Relaxed crystal structures

Ca2ScRu2 (I4/mmm), relaxed in r2SCAN:
{"group": "I4/mmm", "cell": {"a": 3.333, "c": 19.935}, "sites": [["Ca", "4e", 0, 0, 0.1634], ["Sc", "2a", 0, 0, 0], ["Ru", "4e", 0, 0, 0.4266]]}

Ca2ThIr2 (I4/mmm), relaxed in r2SCAN:
{"group": "I4/mmm", "cell": {"a": 3.56, "c": 20.302}, "sites": [["Ca", "4e", 0, 0, 0.1669], ["Th", "2a", 0, 0, 0], ["Ir", "4e", 0, 0, 0.4221]]}

Na2CaPt2 (I4/mmm), relaxed in r2SCAN:
{"group": "I4/mmm", "cell": {"a": 3.592, "c": 15.875}, "sites": [["Na", "4e", 0, 0, 0.1929], ["Ca", "2a", 0, 0, 0], ["Pt", "4e", 0, 0, 0.4022]]}

Ca2TaRu2 (I4/mmm), relaxed in r2SCAN:
{"group": "I4/mmm", "cell": {"a": 3.223, "c": 20.491}, "sites": [["Ca", "4e", 0, 0, 0.1647], ["Ta", "2a", 0, 0, 0], ["Ru", "4e", 0, 0, 0.429]]}

Ca2PaRu2 (I4/mmm), relaxed in r2SCAN:
{"group": "I4/mmm", "cell": {"a": 3.407, "c": 20.73}, "sites": [["Ca", "4e", 0, 0, 0.1682], ["Pa", "2a", 0, 0, 0], ["Ru", "4e", 0, 0, 0.4297]]}
